Relaxed point defects in YCeN2 (R-3m)

Each is one defect in a periodic cell, named by the atoms that it adds and removes. Nearby atoms may have rearranged, and its site needn't be the most stable one. Unless it was free, the lattice is the bulk crystal's, which may come from another functional.

O in place of one N atom (Ce14N27OY14, net moment 10.2 μB), relaxed in r2SCAN:
56
Lattice="8.7953 -3.0468 0 -7.0362 -6.0935 0 7.0362 2.0312 -11.5627" pbc="T T T"
N 12.312 -1.014 -11.558
N 7.035 2.03 -11.561
Y 1.757 -5.076 -10.176
Y 5.275 -5.078 -10.175
Y 8.797 -5.077 -10.176
Y 3.517 -2.033 -10.175
Y 7.036 -2.032 -10.179
Y 10.556 -2.032 -10.175
Y 14.073 -2.03 -10.175
N 3.504 -6.104 -8.738
N 7.035 -6.076 -8.737
N 12.33 -3.054 -8.738
N 1.76 -3.047 -8.747
N 5.279 -3.046 -8.744
N 8.795 -3.045 -8.743
N 7.036 -0.002 -8.743
Ce 5.277 -7.109 -7.27
Ce 0.002 -4.062 -7.273
Ce 3.517 -4.061 -7.273
Ce 7.035 -4.076 -7.29
Ce 10.553 -4.064 -7.273
Ce 5.266 -1.008 -7.29
Ce 8.807 -1.01 -7.291
N -1.754 -5.088 -5.781
N 1.754 -5.087 -5.782
N 5.283 -5.069 -5.781
N 8.79 -5.068 -5.782
N 3.529 -2.031 -5.782
O 7.036 -2.031 -5.781
N 10.543 -2.031 -5.781
Ce 0.001 -6.08 -4.273
Ce 3.52 -6.095 -4.29
Ce 5.265 -3.053 -4.272
Ce 8.807 -3.054 -4.272
Ce -1.761 -3.047 -4.29
Ce 1.759 -3.047 -4.293
Ce 3.519 0.002 -4.29
N 1.757 -7.11 -2.819
N -3.519 -4.062 -2.816
N 0.002 -4.08 -2.826
N 3.532 -4.052 -2.825
N 7.036 -4.061 -2.82
N 1.743 -1.008 -2.825
N 5.278 -1.017 -2.82
Y -5.276 -5.076 -1.388
Y -1.761 -5.079 -1.387
Y 1.761 -5.078 -1.388
Y 5.279 -5.08 -1.387
Y -0.001 -2.033 -1.388
Y 3.517 -2.03 -1.387
Y 7.036 -2.03 -1.384
N -3.519 -6.095 0
N 0 -6.094 0
N 3.519 -6.092 0
N -1.757 -3.046 -0.002
N 1.76 -3.048 -0.005
